Relaxed surfaces of Li2NiSn2 (I41/amd)

Miller indices refer to the conventional cell with roughly a = 4.4 Å, c = 18.8 Å. A slab's termination, or an adsorbate's site, needn't be the most stable one. Unless it was free, the lattice is the bulk crystal's, which may come from another functional.

A (100) slab (16 Li, 8 Ni and 16 Sn atoms), relaxed in RPBE:
40
Lattice="4.4442 0 0 0 19.3035 0 0 0 20.9462" pbc="T T F"
Sn 1.111 3.71 7.103
Li 3.333 5.62 7.075
Li 1.111 13.684 7.075
Sn 3.333 15.593 7.103
Sn 3.333 8.664 7.218
Sn 1.111 10.639 7.218
Ni 3.333 2.564 7.302
Ni 1.111 16.739 7.302
Li 1.111 0.932 7.387
Li 3.333 18.371 7.387
Sn 1.111 5.917 9.288
Ni 3.333 7.213 9.301
Ni 1.111 12.09 9.301
Sn 3.333 13.386 9.288
Sn 3.333 1.168 9.398
Li 3.333 4.013 9.406
Li 1.111 15.291 9.406
Sn 1.111 18.136 9.398
Li 1.111 8.756 9.476
Li 3.333 10.547 9.476
Li 1.111 0.896 11.47
Li 3.333 5.639 11.54
Sn 3.333 8.484 11.548
Sn 1.111 10.819 11.548
Li 1.111 13.665 11.54
Li 3.333 18.408 11.47
Ni 3.333 2.439 11.645
Ni 1.111 16.865 11.645
Sn 1.111 3.735 11.658
Sn 3.333 15.569 11.658
Ni 3.333 7.088 13.644
Li 1.111 8.719 13.559
Li 3.333 10.584 13.559
Ni 1.111 12.216 13.644
Sn 3.333 0.987 13.728
Sn 1.111 18.316 13.728
Sn 1.111 5.942 13.843
Sn 3.333 13.362 13.843
Li 3.333 4.032 13.871
Li 1.111 15.272 13.871

A (100) slab with CO added as an adsorbate (1 C, 32 Li, 16 Ni, 1 O and 32 Sn atoms), relaxed in RPBE with the first 40 atoms held:
82
Lattice="8.8883 0 0 0 19.3035 0 0 0 20.9462" pbc="T T F"
Li 3.333 5.62 5.825
Li 7.777 5.62 5.825
Li 1.111 13.684 5.825
Li 5.555 13.684 5.825
Sn 1.111 3.71 5.853
Sn 5.555 3.71 5.853
Sn 3.333 15.593 5.853
Sn 7.777 15.593 5.853
Sn 3.333 8.664 5.968
Sn 7.777 8.664 5.968
Sn 1.111 10.639 5.968
Sn 5.555 10.639 5.968
Li 1.111 0.932 6.137
Li 5.555 0.932 6.137
Ni 3.333 2.564 6.052
Ni 7.777 2.564 6.052
Ni 1.111 16.739 6.052
Ni 5.555 16.739 6.052
Li 3.333 18.371 6.137
Li 7.777 18.371 6.137
Sn 1.111 5.917 8.038
Sn 5.555 5.917 8.038
Sn 3.333 13.386 8.038
Sn 7.777 13.386 8.038
Sn 3.333 1.168 8.148
Sn 7.777 1.168 8.148
Ni 3.333 7.213 8.051
Ni 7.777 7.213 8.051
Ni 1.111 12.09 8.051
Ni 5.555 12.09 8.051
Sn 1.111 18.136 8.148
Sn 5.555 18.136 8.148
Li 3.333 4.013 8.156
Li 7.777 4.013 8.156
Li 1.111 8.756 8.226
Li 5.555 8.756 8.226
Li 3.333 10.547 8.226
Li 7.777 10.547 8.226
Li 1.111 15.291 8.156
Li 5.555 15.291 8.156
Li 1.111 0.905 10.214
Li 5.555 0.901 10.224
Li 3.333 18.389 10.21
Li 7.777 18.388 10.21
Li 3.312 5.645 10.283
Li 7.798 5.645 10.283
Sn 3.394 8.495 10.292
Sn 7.716 8.495 10.292
Sn 1.112 10.84 10.302
Sn 5.555 10.832 10.276
Li 1.111 13.682 10.252
Ni 3.335 2.445 10.388
Ni 7.775 2.445 10.388
Sn 1.111 3.748 10.421
Sn 5.555 3.752 10.391
Li 5.555 13.624 10.364
Sn 3.335 15.55 10.392
Sn 7.775 15.55 10.393
Ni 1.111 16.845 10.386
Ni 5.555 16.846 10.387
Li 1.111 8.634 12.137
Ni 3.316 7.097 12.381
Ni 7.794 7.097 12.38
Li 3.278 10.525 12.449
Li 7.832 10.525 12.448
Ni 1.111 12.267 12.351
Sn 3.335 0.977 12.459
Sn 7.776 0.977 12.459
Sn 5.555 5.989 12.528
Li 5.555 8.836 12.452
Sn 3.374 13.298 12.48
Sn 7.736 13.298 12.481
Sn 1.111 18.305 12.457
Sn 5.555 18.306 12.472
Li 3.344 4.032 12.607
Li 7.766 4.032 12.607
Sn 1.111 5.907 12.632
Ni 5.555 11.908 12.635
Li 1.11 15.218 12.598
Li 5.556 15.274 12.619
C 5.557 11.039 14.162
O 5.559 10.542 15.227

A (100) slab (32 Li, 16 Ni and 32 Sn atoms), relaxed in RPBE with the first 40 atoms held:
80
Lattice="8.8883 0 0 0 19.3035 0 0 0 20.9462" pbc="T T F"
Li 3.333 5.62 5.825
Li 7.777 5.62 5.825
Li 1.111 13.684 5.825
Li 5.555 13.684 5.825
Sn 1.111 3.71 5.853
Sn 5.555 3.71 5.853
Sn 3.333 15.593 5.853
Sn 7.777 15.593 5.853
Sn 3.333 8.664 5.968
Sn 7.777 8.664 5.968
Sn 1.111 10.639 5.968
Sn 5.555 10.639 5.968
Li 1.111 0.932 6.137
Li 5.555 0.932 6.137
Ni 3.333 2.564 6.052
Ni 7.777 2.564 6.052
Ni 1.111 16.739 6.052
Ni 5.555 16.739 6.052
Li 3.333 18.371 6.137
Li 7.777 18.371 6.137
Sn 1.111 5.917 8.038
Sn 5.555 5.917 8.038
Sn 3.333 13.386 8.038
Sn 7.777 13.386 8.038
Sn 3.333 1.168 8.148
Sn 7.777 1.168 8.148
Ni 3.333 7.213 8.051
Ni 7.777 7.213 8.051
Ni 1.111 12.09 8.051
Ni 5.555 12.09 8.051
Sn 1.111 18.136 8.148
Sn 5.555 18.136 8.148
Li 3.333 4.013 8.156
Li 7.777 4.013 8.156
Li 1.111 8.756 8.226
Li 5.555 8.756 8.226
Li 3.333 10.547 8.226
Li 7.777 10.547 8.226
Li 1.111 15.291 8.156
Li 5.555 15.291 8.156
Li 1.111 0.899 10.218
Li 5.555 0.903 10.215
Li 3.334 18.402 10.216
Li 7.776 18.402 10.216
Li 3.333 5.635 10.286
Li 7.778 5.635 10.286
Sn 3.332 8.481 10.293
Sn 7.78 8.481 10.293
Sn 1.111 10.823 10.294
Sn 5.555 10.822 10.293
Li 1.111 13.669 10.286
Li 5.555 13.668 10.285
Ni 3.334 2.442 10.387
Ni 7.777 2.442 10.387
Sn 1.111 3.742 10.401
Sn 5.555 3.746 10.406
Sn 3.333 15.56 10.404
Sn 7.777 15.56 10.404
Ni 1.111 16.863 10.386
Ni 5.555 16.862 10.387
Li 1.111 8.717 12.306
Li 5.555 8.708 12.292
Li 3.331 10.593 12.296
Li 7.778 10.592 12.297
Ni 3.334 7.085 12.383
Ni 7.776 7.085 12.383
Ni 1.111 12.218 12.387
Ni 5.555 12.218 12.383
Sn 3.331 0.986 12.466
Sn 7.78 0.986 12.466
Sn 1.111 18.313 12.472
Sn 5.555 18.318 12.466
Li 3.334 4.026 12.609
Li 7.777 4.026 12.609
Sn 1.111 5.937 12.571
Sn 5.555 5.933 12.587
Sn 3.333 13.369 12.58
Sn 7.778 13.37 12.581
Li 1.111 15.277 12.611
Li 5.555 15.278 12.609
